Relaxed structures from a DFT study of P substituting for Ni at the (101) twin boundary in MnP-type NiSi

They can include metastable forms and reference structures, such as a clean host or a free molecule. Learned potentials proposed many of the starting structures, and made any amorphous part.

A periodic cell (Ni47PSi48), relaxed in r2SCAN:
96
Lattice="10.2221 0 0 0 10.034 0 0 0 11.1379" pbc="T T T"
Ni 0.062 0.821 0.182
Ni 5.126 0.822 0.194
Ni 0.019 4.163 0.175
Ni 5.184 4.184 0.167
Ni 0.018 7.513 0.175
Ni 5.185 7.495 0.166
Si 1.65 2.535 0.715
Si 1.649 9.142 0.715
Si 6.754 2.483 0.781
Si 1.607 5.839 0.756
Si 6.784 5.839 0.76
Si 6.755 9.196 0.779
Si 3.481 4.235 1.62
Si 3.482 7.443 1.619
Si 3.414 0.824 1.723
Si 8.599 0.823 1.685
Si 8.584 4.14 1.716
Si 8.584 7.538 1.716
Ni 5.05 2.486 2.267
Ni 10.213 2.475 2.284
Ni 5.102 5.84 2.268
Ni 10.159 5.84 2.283
Ni 5.051 9.195 2.266
Ni 10.212 9.203 2.283
Ni 2.517 2.628 2.857
Ni 2.512 5.839 2.95
Ni 2.518 9.05 2.857
Ni 7.632 2.457 2.976
Ni 7.631 5.839 2.959
Ni 7.632 9.222 2.975
Si 1.128 0.822 3.51
Si 0.904 4.176 3.544
Si 6.05 4.16 3.53
Si 0.904 7.503 3.545
Si 6.05 7.52 3.53
Si 5.967 0.824 3.576
Si 4.185 2.605 4.41
Si 4.186 9.075 4.411
Si 9.342 2.457 4.467
Si 4.208 5.84 4.452
Si 9.296 5.839 4.482
Si 9.341 9.219 4.467
Ni 7.687 0.822 5.057
Ni 7.716 4.136 5.062
Ni 2.592 4.202 5.06
Ni 2.594 7.477 5.06
Ni 7.715 7.542 5.062
P 2.55 0.821 5.465
Ni 0.071 0.82 5.741
Ni 4.974 0.823 5.72
Ni 0.025 4.156 5.739
Ni 5.163 4.192 5.743
Ni 0.025 7.521 5.739
Ni 5.163 7.487 5.743
Si 6.726 2.475 6.322
Si 1.623 5.839 6.344
Si 6.782 5.839 6.309
Si 6.726 9.204 6.322
Si 1.65 2.644 6.452
Si 1.649 9.033 6.453
Si 8.564 0.822 7.229
Si 3.485 4.199 7.261
Si 8.561 4.151 7.259
Si 3.486 7.48 7.261
Si 8.56 7.529 7.258
Si 3.55 0.822 7.632
Ni 5.097 5.839 7.836
Ni 10.154 5.841 7.842
Ni 5.071 2.528 7.857
Ni 10.161 2.487 7.87
Ni 5.072 9.152 7.856
Ni 10.16 9.191 7.871
Ni 7.62 2.473 8.527
Ni 2.508 5.839 8.525
Ni 7.629 5.84 8.516
Ni 7.619 9.206 8.527
Ni 2.505 2.575 8.6
Ni 2.505 9.1 8.6
Si 0.92 0.821 9.122
Si 6.012 0.823 9.13
Si 0.874 4.195 9.133
Si 6.048 4.174 9.12
Si 0.873 7.484 9.134
Si 6.049 7.506 9.119
Si 4.221 5.839 10.02
Si 4.204 2.519 10.081
Si 9.298 2.482 10.058
Si 9.282 5.838 10.054
Si 4.205 9.159 10.081
Si 9.298 9.195 10.058
Ni 2.598 0.822 10.634
Ni 7.701 0.824 10.639
Ni 2.592 4.218 10.599
Ni 7.711 4.151 10.646
Ni 2.593 7.462 10.599
Ni 7.712 7.526 10.645

A periodic cell (Ni111PSi112), relaxed in r2SCAN with the first 40 atoms held:
224
Lattice="6.6893 7.5588 0 -6.6893 7.5588 0 0 0 26.6576" pbc="T T T"
Si -4.18 5.128 0.208
Si 2.509 5.129 0.208
Si -0.836 4.463 0.3
Ni -2.244 6.385 0.345
Ni 0.572 6.385 0.345
Ni 4.445 6.385 0.345
Si -0.836 12.023 0.3
Ni 0.572 13.943 0.345
Ni -2.636 4.137 1.7
Ni 0.964 4.137 1.699
Ni -2.636 11.696 1.7
Ni 0.964 11.696 1.699
Si 0.841 1.821 1.822
Ni -4.182 7.773 1.778
Ni 2.507 7.773 1.778
Si -2.514 9.378 1.822
Si 0.841 9.38 1.822
Si 4.175 9.378 1.822
Ni -0.835 7.816 1.908
Ni 5.854 7.816 1.908
Ni -0.835 4.036 24.75
Ni -0.835 11.595 24.75
Si -2.514 5.599 24.836
Si 0.841 5.6 24.835
Si 4.175 5.599 24.836
Si 0.841 13.159 24.835
Ni 2.507 3.994 24.88
Ni 2.507 11.553 24.88
Ni -5.725 7.917 24.958
Ni -2.636 7.916 24.958
Ni 0.964 7.916 24.958
Ni 4.053 7.916 24.958
Ni -2.244 2.605 26.313
Ni 0.572 2.605 26.313
Ni -2.244 10.165 26.313
Ni 0.572 10.164 26.313
Si -0.836 8.243 26.357
Si 5.853 8.243 26.357
Si -4.18 8.908 26.449
Si 2.509 8.908 26.449
Si -2.507 6.304 2.583
Si 0.834 6.301 2.583
Si 4.181 6.302 2.583
Si 0.828 13.86 2.585
Si -0.835 4.367 3.189
Si -0.839 11.926 3.194
Si 2.507 4.402 3.316
Si 2.507 11.963 3.309
Si -4.186 8.858 3.825
Si 2.508 8.861 3.824
Si -0.84 1.301 3.881
Si -0.837 8.86 3.881
Ni -2.506 2.866 4.018
Ni 0.829 2.863 4.024
Ni -2.508 10.421 4.023
Ni 0.829 10.424 4.02
Ni -4.185 6.606 4.128
Ni -0.835 6.571 4.135
Ni 2.507 6.606 4.134
Ni -0.843 14.129 4.141
Ni -2.516 8.206 5.446
Ni 0.846 8.209 5.447
Ni 4.173 8.209 5.447
Ni -0.834 4.361 5.494
Ni 2.507 4.362 5.546
Ni -5.856 8.208 5.453
Ni -0.84 11.924 5.504
Ni 2.503 11.918 5.532
Si -2.508 5.937 5.668
Si 0.833 5.948 5.689
Si 4.178 5.949 5.695
Si 0.832 13.505 5.683
Si -2.507 2.851 6.284
Si 0.828 2.852 6.291
Si -2.514 10.408 6.287
Si 0.83 10.411 6.289
Si -4.188 8.486 7.015
Si -0.831 8.479 7.003
Si 2.508 8.483 7.024
Si 5.843 8.475 7.023
Si -4.185 5.393 7.632
Si -0.825 5.378 7.636
Si 2.507 5.397 7.655
Si -0.86 12.946 7.652
Ni -5.861 6.975 7.803
Ni -2.506 6.974 7.766
Ni 0.83 6.972 7.814
Ni 4.171 6.973 7.812
Ni -0.85 10.687 7.848
Ni -0.841 3.123 7.86
Ni 2.502 3.128 7.863
Ni 2.51 10.685 7.861
Ni -2.51 4.737 9.172
Ni 4.136 4.747 9.237
Ni 0.874 4.768 9.203
Ni 0.829 12.325 9.166
Ni -4.181 8.483 9.28
Ni -0.843 8.465 9.267
Ni 2.504 8.481 9.285
Ni 5.842 8.474 9.292
Si 0.827 2.478 9.433
Si 0.827 10.036 9.411
Si -2.506 10.039 9.454
Si 4.176 10.037 9.467
Si -2.523 6.937 9.99
Si 4.162 6.938 10.069
Si -5.816 6.984 10.083
Si 0.791 6.97 10.099
Si -4.198 5.045 10.72
Si -0.828 5.039 10.72
Si -0.819 12.641 10.724
Si 2.492 5.048 10.944
Ni 0.816 3.55 11.411
Si -0.797 9.475 11.447
Ni 0.807 11.096 11.396
Si -0.854 1.984 11.491
Ni -2.526 3.588 11.476
Si -4.219 9.537 11.468
Si 2.491 9.557 11.481
Ni -2.465 11.069 11.508
Ni -4.061 7.214 11.614
Ni -1 7.194 11.615
Ni 5.838 7.242 11.58
Ni 2.504 7.264 11.562
Ni -0.666 4.921 12.969
Si 0.797 6.847 12.981
Si -5.829 6.871 13.05
Ni -0.531 12.547 13.016
Ni 2.256 12.489 12.969
Si -2.54 6.226 13.109
Si 4.163 7.04 13.082
P 4 4.604 13.405
Si -2.516 9.696 13.458
Si 4.179 10.288 13.526
Si 0.812 3.079 13.59
Si 0.825 10.622 13.598
Ni -0.714 1.15 13.68
Ni -4.49 8.744 13.664
Ni -0.544 8.712 13.661
Ni 2.383 8.705 13.663
Ni -0.907 3.441 15.047
Ni 2.723 3.498 14.97
Ni -1.058 11.04 14.975
Ni 2.566 10.998 15.041
Si -0.828 5.747 15.124
Si -4.188 5.753 15.138
Ni -2.508 7.358 15.09
Ni -5.84 7.346 15.243
Ni 0.882 7.268 15.185
Si -0.824 13.369 15.244
Si 2.542 5.76 15.325
Ni 4.168 7.378 15.257
Si -0.826 1.301 15.939
Si -4.166 8.843 15.908
Si -0.819 8.811 15.884
Si 2.494 8.867 15.931
Si 0.876 3.224 16.524
Si 0.79 10.771 16.522
Si -2.517 3.189 16.624
Si -2.496 10.705 16.689
Si -2.507 6.264 17.144
Si 0.821 6.269 17.235
Si 0.848 13.847 17.226
Ni -0.835 4.707 17.35
Si 4.191 6.272 17.254
Ni 2.517 4.689 17.399
Ni 0.82 8.549 17.45
Ni -0.822 12.263 17.373
Ni 2.498 12.273 17.352
Ni 0.856 1.016 17.467
Ni -2.488 8.514 17.454
Ni 4.182 8.548 17.488
Ni 0.853 3.21 18.836
Ni -4.163 6.921 18.784
Ni -0.847 6.913 18.788
Ni 2.498 6.92 18.809
Ni 5.864 6.921 18.809
Ni 0.82 10.768 18.834
Ni -2.513 3.207 18.863
Ni -2.498 10.77 18.897
Si -0.824 1.629 19.022
Si -4.167 9.182 19.019
Si -0.836 9.17 19.036
Si 2.492 9.188 19.005
Si -0.837 4.703 19.623
Si 2.509 12.272 19.62
Si 2.506 4.718 19.664
Si -0.824 12.278 19.654
Si -5.842 6.645 20.366
Si -2.504 6.633 20.368
Si 0.824 6.639 20.369
Si 4.183 6.647 20.371
Si 0.838 2.178 20.968
Si -2.504 9.729 20.993
Si 0.837 9.739 20.965
Si 4.182 9.727 20.974
Ni -4.177 8.146 21.119
Ni 2.504 8.154 21.119
Ni -2.514 4.431 21.2
Ni 0.83 4.436 21.206
Ni -0.832 8.145 21.162
Ni 5.859 8.153 21.157
Ni -2.507 11.998 21.215
Ni 0.854 11.999 21.203
Ni -0.837 2.795 22.52
Ni 2.506 2.834 22.527
Ni -0.832 10.357 22.522
Ni 2.509 10.389 22.526
Ni -5.853 6.647 22.633
Ni -2.504 6.646 22.633
Ni 0.826 6.645 22.636
Ni 4.186 6.647 22.637
Si -4.177 5.082 22.834
Si -0.841 5.081 22.777
Si 2.505 5.086 22.833
Si -0.83 12.645 22.779
Si -4.181 8.185 23.346
Si 2.507 8.183 23.344
Si -0.836 8.149 23.469
Si 5.855 8.148 23.464
Si 0.831 2.523 24.073
Si -2.505 10.084 24.074
Si 0.834 10.081 24.075
Si 4.184 10.082 24.074

A periodic cell (Ni111PSi112), relaxed in r2SCAN with the first 40 atoms held:
224
Lattice="6.6893 7.5588 0 -6.6893 7.5588 0 0 0 26.6576" pbc="T T T"
Si -4.18 5.128 0.208
Si 2.509 5.129 0.208
Si -0.836 4.463 0.3
Ni -2.244 6.385 0.345
Ni 0.572 6.385 0.345
Ni 4.445 6.385 0.345
Si -0.836 12.023 0.3
Ni 0.572 13.943 0.345
Ni -2.636 4.137 1.7
Ni 0.964 4.137 1.699
Ni -2.636 11.696 1.7
Ni 0.964 11.696 1.699
Si 0.841 1.821 1.822
Ni -4.182 7.773 1.778
Ni 2.507 7.773 1.778
Si -2.514 9.378 1.822
Si 0.841 9.38 1.822
Si 4.175 9.378 1.822
Ni -0.835 7.816 1.908
Ni 5.854 7.816 1.908
Ni -0.835 4.036 24.75
Ni -0.835 11.595 24.75
Si -2.514 5.599 24.836
Si 0.841 5.6 24.835
Si 4.175 5.599 24.836
Si 0.841 13.159 24.835
Ni 2.507 3.994 24.88
Ni 2.507 11.553 24.88
Ni -5.725 7.917 24.958
Ni -2.636 7.916 24.958
Ni 0.964 7.916 24.958
Ni 4.053 7.916 24.958
Ni -2.244 2.605 26.313
Ni 0.572 2.605 26.313
Ni -2.244 10.165 26.313
Ni 0.572 10.164 26.313
Si -0.836 8.243 26.357
Si 5.853 8.243 26.357
Si -4.18 8.908 26.449
Si 2.509 8.908 26.449
Si -2.507 6.305 2.583
Si 0.836 6.302 2.583
Si 4.184 6.301 2.583
Si 0.829 13.86 2.584
Si -0.835 4.368 3.186
Si -0.836 11.925 3.195
Si 2.51 4.401 3.316
Si 2.506 11.962 3.311
Si -4.182 8.86 3.825
Si 2.509 8.859 3.824
Si -0.839 1.302 3.881
Si -0.833 8.857 3.882
Ni -2.506 2.866 4.019
Ni 0.83 2.865 4.019
Ni -2.502 10.42 4.023
Ni 0.832 10.421 4.024
Ni -4.185 6.607 4.13
Ni -0.834 6.57 4.133
Ni 2.512 6.605 4.135
Ni -0.839 14.129 4.14
Ni -5.853 8.209 5.447
Ni -2.511 8.205 5.446
Ni 4.175 8.208 5.448
Ni -0.832 4.36 5.489
Ni 2.514 4.364 5.545
Ni 0.85 8.207 5.453
Ni -0.834 11.922 5.505
Ni 2.507 11.917 5.537
Si -2.507 5.936 5.668
Si 0.838 5.944 5.684
Si 4.186 5.948 5.696
Si 0.837 13.507 5.689
Si -2.507 2.85 6.285
Si 0.833 2.852 6.287
Si -2.501 10.408 6.287
Si 0.836 10.409 6.293
Si -4.187 8.484 7.006
Si -0.831 8.479 7.011
Si 2.517 8.478 7.03
Si 5.852 8.476 7.019
Si -0.836 5.384 7.618
Si -0.837 12.947 7.643
Si -4.196 5.383 7.65
Si 2.529 5.395 7.664
Ni -5.853 6.971 7.814
Ni -2.515 6.973 7.766
Ni 0.837 6.974 7.804
Ni 4.19 6.972 7.813
Ni -0.839 3.122 7.856
Ni 2.518 3.131 7.853
Ni -0.834 10.683 7.859
Ni 2.511 10.683 7.867
Ni -2.503 4.735 9.172
Ni 0.841 4.765 9.167
Ni -2.463 12.305 9.237
Ni 0.795 12.325 9.203
Ni -4.176 8.464 9.267
Ni -0.84 8.481 9.28
Ni 2.52 8.472 9.293
Ni 5.86 8.478 9.285
Si 0.844 2.476 9.412
Si 0.842 10.035 9.433
Si -2.513 10.038 9.454
Si 4.187 10.034 9.467
Si -2.495 6.934 9.99
Si 4.2 6.937 10.069
Si -5.811 6.967 10.1
Si 0.794 6.984 10.083
Si -4.189 5.036 10.72
Si -0.819 5.044 10.721
Si 2.491 5.079 10.725
Si -0.82 12.606 10.943
Ni 0.861 3.535 11.397
Si -4.223 9.474 11.449
Ni 0.853 11.107 11.411
Si -0.822 1.996 11.48
Ni -2.493 3.586 11.476
Si -0.801 9.534 11.467
Si 2.522 9.541 11.492
Ni -2.553 11.067 11.508
Ni -4.019 7.192 11.614
Ni -0.96 7.212 11.616
Ni 2.521 7.24 11.579
Ni 5.856 7.262 11.563
Ni -4.353 4.92 12.969
Ni -0.586 4.927 12.969
Ni 2.203 4.987 13.016
Si -5.815 6.847 12.981
Si -2.481 6.223 13.11
Si 0.809 6.868 13.05
Si 4.195 7.036 13.082
P -2.327 12.162 13.404
Si -2.503 9.695 13.458
Si 4.181 10.285 13.526
Si 0.848 3.062 13.599
Si 0.861 10.635 13.589
Ni -0.71 1.145 13.663
Ni -4.475 8.71 13.661
Ni -0.529 8.743 13.664
Ni 2.385 8.707 13.681
Ni -0.895 3.437 15.04
Ni 2.73 3.48 14.977
Ni 2.578 10.998 15.049
Ni -1.053 11.054 14.969
Si -4.193 5.747 15.124
Si -0.832 5.749 15.14
Ni -2.508 7.356 15.09
Si 2.493 5.811 15.241
Ni -5.904 7.267 15.185
Ni 0.818 7.345 15.243
Ni 4.193 7.376 15.256
Si -0.872 13.316 15.327
Si -0.822 1.306 15.931
Si -4.198 8.809 15.884
Si -0.852 8.844 15.908
Si 2.498 8.857 15.939
Si 0.88 3.21 16.521
Si 0.795 10.782 16.525
Si -2.499 3.187 16.624
Si -2.519 10.703 16.689
Si -2.509 6.262 17.145
Si 0.822 6.286 17.227
Si 0.85 13.826 17.235
Si 4.171 6.271 17.254
Ni 2.508 12.265 17.349
Ni 0.851 0.988 17.449
Ni -0.826 4.711 17.353
Ni 2.494 4.703 17.372
Ni -0.844 12.247 17.4
Ni -2.526 8.512 17.454
Ni 4.182 8.546 17.487
Ni 0.814 8.573 17.467
Ni 0.847 3.209 18.833
Ni -4.172 6.916 18.783
Ni -0.855 6.917 18.789
Ni 2.495 6.923 18.803
Ni 5.861 6.916 18.814
Ni 0.814 10.767 18.838
Ni -2.506 3.206 18.863
Ni -2.52 10.769 18.898
Si -0.823 1.62 19.017
Si -4.184 9.177 19.022
Si -0.853 9.173 19.033
Si 2.494 9.195 19.009
Si -0.837 4.706 19.625
Si 2.496 4.724 19.648
Si 2.509 12.267 19.619
Si -0.835 12.27 19.669
Si -5.848 6.638 20.368
Si -2.51 6.632 20.368
Si 0.819 6.644 20.367
Si 4.182 6.646 20.371
Si 0.833 2.179 20.963
Si -2.511 9.728 20.993
Si 0.833 9.736 20.968
Si 4.183 9.726 20.975
Ni -4.184 8.143 21.12
Ni 2.504 8.152 21.116
Ni -2.514 4.43 21.2
Ni 0.83 4.439 21.203
Ni -0.839 8.147 21.161
Ni 5.859 8.153 21.16
Ni -2.522 11.997 21.215
Ni 0.853 11.995 21.206
Ni -0.838 2.795 22.52
Ni 2.502 2.833 22.527
Ni -0.836 10.357 22.522
Ni 2.508 10.389 22.526
Ni -5.855 6.644 22.635
Ni -2.507 6.646 22.632
Ni 0.824 6.647 22.634
Ni 4.183 6.646 22.637
Si -4.178 5.081 22.834
Si -0.842 5.082 22.777
Si 2.501 5.086 22.834
Si -0.835 12.644 22.777
Si -4.183 8.185 23.346
Si 2.506 8.183 23.343
Si -0.838 8.149 23.468
Si 5.854 8.147 23.465
Si 0.83 2.523 24.075
Si -2.507 10.084 24.074
Si 0.833 10.081 24.074
Si 4.183 10.082 24.074

A periodic cell (Ni111PSi112), relaxed in r2SCAN with the first 40 atoms held:
224
Lattice="6.6893 7.5588 0 -6.6893 7.5588 0 0 0 26.6576" pbc="T T T"
Si -4.18 5.128 0.208
Si 2.509 5.129 0.208
Si -0.836 4.463 0.3
Ni -2.244 6.385 0.345
Ni 0.572 6.385 0.345
Ni 4.445 6.385 0.345
Si -0.836 12.023 0.3
Ni 0.572 13.943 0.345
Ni -2.636 4.137 1.7
Ni 0.964 4.137 1.699
Ni -2.636 11.696 1.7
Ni 0.964 11.696 1.699
Si 0.841 1.821 1.822
Ni -4.182 7.773 1.778
Ni 2.507 7.773 1.778
Si -2.514 9.378 1.822
Si 0.841 9.38 1.822
Si 4.175 9.378 1.822
Ni -0.835 7.816 1.908
Ni 5.854 7.816 1.908
Ni -0.835 4.036 24.75
Ni -0.835 11.595 24.75
Si -2.514 5.599 24.836
Si 0.841 5.6 24.835
Si 4.175 5.599 24.836
Si 0.841 13.159 24.835
Ni 2.507 3.994 24.88
Ni 2.507 11.553 24.88
Ni -5.725 7.917 24.958
Ni -2.636 7.916 24.958
Ni 0.964 7.916 24.958
Ni 4.053 7.916 24.958
Ni -2.244 2.605 26.313
Ni 0.572 2.605 26.313
Ni -2.244 10.165 26.313
Ni 0.572 10.164 26.313
Si -0.836 8.243 26.357
Si 5.853 8.243 26.357
Si -4.18 8.908 26.449
Si 2.509 8.908 26.449
Si -2.507 6.303 2.584
Si 0.834 6.3 2.583
Si 4.183 6.301 2.585
Si 0.829 13.859 2.584
Si -0.834 4.364 3.188
Si -0.835 11.921 3.193
Si 2.507 4.396 3.315
Si 2.506 11.958 3.312
Si -4.185 8.857 3.827
Si 2.508 8.855 3.828
Si -0.839 1.296 3.886
Si -0.834 8.857 3.884
Ni -2.506 2.86 4.022
Ni 0.828 2.858 4.029
Ni -2.506 10.418 4.026
Ni 0.833 10.418 4.03
Ni -4.186 6.603 4.13
Ni -0.834 6.567 4.135
Ni 2.506 6.603 4.133
Ni -0.838 14.127 4.139
Ni -2.514 8.199 5.441
Ni -0.833 4.351 5.494
Ni 2.504 4.351 5.543
Ni -5.852 8.207 5.46
Ni 0.845 8.207 5.461
Ni 4.174 8.195 5.453
Ni -0.832 11.912 5.5
Ni 2.505 11.908 5.538
Si -2.508 5.929 5.665
Si 0.835 5.943 5.688
Si 4.181 5.93 5.679
Si 0.835 13.502 5.689
Si -2.507 2.836 6.285
Si 0.83 2.847 6.306
Si -2.507 10.402 6.294
Si 0.833 10.406 6.307
Si -4.181 8.483 7.015
Si -0.837 8.478 7.012
Si 2.511 8.466 7.037
Si 5.848 8.461 7.032
Si -4.18 5.38 7.636
Si -0.841 5.371 7.621
Si 2.497 5.381 7.645
Si -0.829 12.931 7.631
Ni 4.18 6.947 7.791
Ni -5.854 6.959 7.822
Ni -2.51 6.968 7.759
Ni 0.828 6.959 7.822
Ni -0.857 3.111 7.869
Ni 2.518 3.117 7.874
Ni -0.851 10.672 7.87
Ni 2.526 10.673 7.874
Ni -2.507 4.708 9.199
Ni 0.817 4.746 9.188
Ni -2.508 12.272 9.199
Ni 0.851 12.305 9.188
Ni -4.171 8.444 9.274
Ni -0.846 8.444 9.276
Ni 2.534 8.439 9.307
Ni 5.827 8.438 9.307
Si 0.808 2.444 9.408
Si 0.861 10.004 9.408
Si 4.18 10.021 9.515
Si -2.51 10.088 9.656
Si -2.509 6.897 9.966
Si 4.18 6.87 10.029
Si -5.824 6.966 10.125
Si 0.803 6.967 10.126
Si -4.192 5.007 10.744
Si -0.825 5.007 10.745
Si 2.516 4.97 10.73
Si -0.846 12.531 10.731
Ni 0.866 3.498 11.424
Si -4.206 9.503 11.358
Si -0.813 9.502 11.36
Ni 0.802 11.058 11.423
Si -0.835 1.94 11.506
Si 2.503 9.5 11.508
Ni -2.51 3.561 11.559
Ni 2.595 7.17 11.605
Ni 5.764 7.171 11.605
Ni -3.983 7.203 11.655
Ni -1.037 7.204 11.657
Ni -0.548 4.933 12.98
Ni 2.309 4.976 13.008
Si -5.855 6.848 13.041
Si 0.836 6.848 13.042
Ni -0.639 12.535 13.01
Ni 2.218 12.492 12.979
Si -2.51 5.998 13.145
Si 4.179 6.554 13.144
Si -2.51 8.706 13.071
P -2.509 11.313 13.342
Si 4.18 10.024 13.547
Ni -4.63 8.765 13.621
Ni -0.391 8.763 13.625
Si 0.871 10.68 13.648
Ni -0.624 1.144 13.681
Si 0.801 3.124 13.65
Ni 2.295 8.702 13.682
Ni -0.978 3.444 15.041
Ni 2.622 3.502 15.026
Ni 2.648 11.003 15.042
Ni -0.95 11.06 15.025
Ni -2.507 7.364 15.06
Si -0.824 5.75 15.169
Si -4.196 5.753 15.167
Si 2.502 5.807 15.211
Ni 4.181 7.383 15.188
Si -0.833 13.364 15.213
Ni -5.847 7.329 15.253
Ni 0.826 7.328 15.255
Si -0.821 1.29 15.936
Si 2.494 8.849 15.937
Si -4.176 8.87 15.857
Si -0.841 8.871 15.86
Si 0.833 3.236 16.53
Si 0.839 10.794 16.53
Si -2.508 10.733 16.637
Si -2.508 3.18 16.663
Si -2.508 6.285 17.154
Si 0.827 6.287 17.24
Si 4.182 6.282 17.212
Si 0.844 13.847 17.239
Ni -4.18 4.721 17.363
Ni -0.838 4.72 17.365
Ni 2.511 4.723 17.369
Ni -2.509 8.532 17.431
Ni -0.837 12.281 17.369
Ni 0.867 1.023 17.459
Ni 4.182 8.538 17.48
Ni 0.804 8.582 17.46
Ni 0.842 3.217 18.834
Ni -4.167 6.93 18.789
Ni -0.852 6.926 18.794
Ni 2.503 6.932 18.796
Ni 5.857 6.928 18.801
Ni 0.825 10.776 18.834
Ni -2.509 3.215 18.883
Ni -2.508 10.781 18.866
Si -0.825 1.628 19.021
Si -4.17 9.195 19.008
Si -0.849 9.186 19.02
Si 2.495 9.195 19.008
Si -0.834 4.717 19.636
Si 2.506 4.728 19.637
Si -0.834 12.281 19.642
Si 2.506 12.282 19.631
Si -5.849 6.65 20.365
Si -2.507 6.641 20.371
Si 0.826 6.65 20.364
Si 4.183 6.652 20.369
Si 0.837 2.185 20.965
Si -2.507 9.742 20.973
Si 0.834 9.745 20.966
Si 4.183 9.73 20.981
Ni -4.178 8.156 21.114
Ni 2.503 8.157 21.117
Ni -2.514 4.438 21.206
Ni 0.84 4.444 21.201
Ni -0.837 8.156 21.155
Ni 5.859 8.157 21.159
Ni -2.514 12.006 21.207
Ni 0.843 12.004 21.201
Ni -0.835 2.798 22.521
Ni 2.508 2.836 22.524
Ni -0.837 10.36 22.518
Ni 2.506 10.393 22.527
Ni -2.505 6.648 22.634
Ni -5.857 6.65 22.634
Ni 0.828 6.65 22.633
Ni 4.184 6.651 22.636
Si -4.182 5.085 22.833
Si -0.837 5.085 22.777
Si 2.507 5.088 22.833
Si -0.836 12.647 22.777
Si -4.181 8.187 23.343
Si 2.506 8.187 23.345
Si -0.837 8.151 23.464
Si 5.854 8.151 23.466
Si 0.833 2.524 24.074
Si -2.506 10.084 24.074
Si 0.831 10.082 24.074
Si 4.184 10.084 24.074
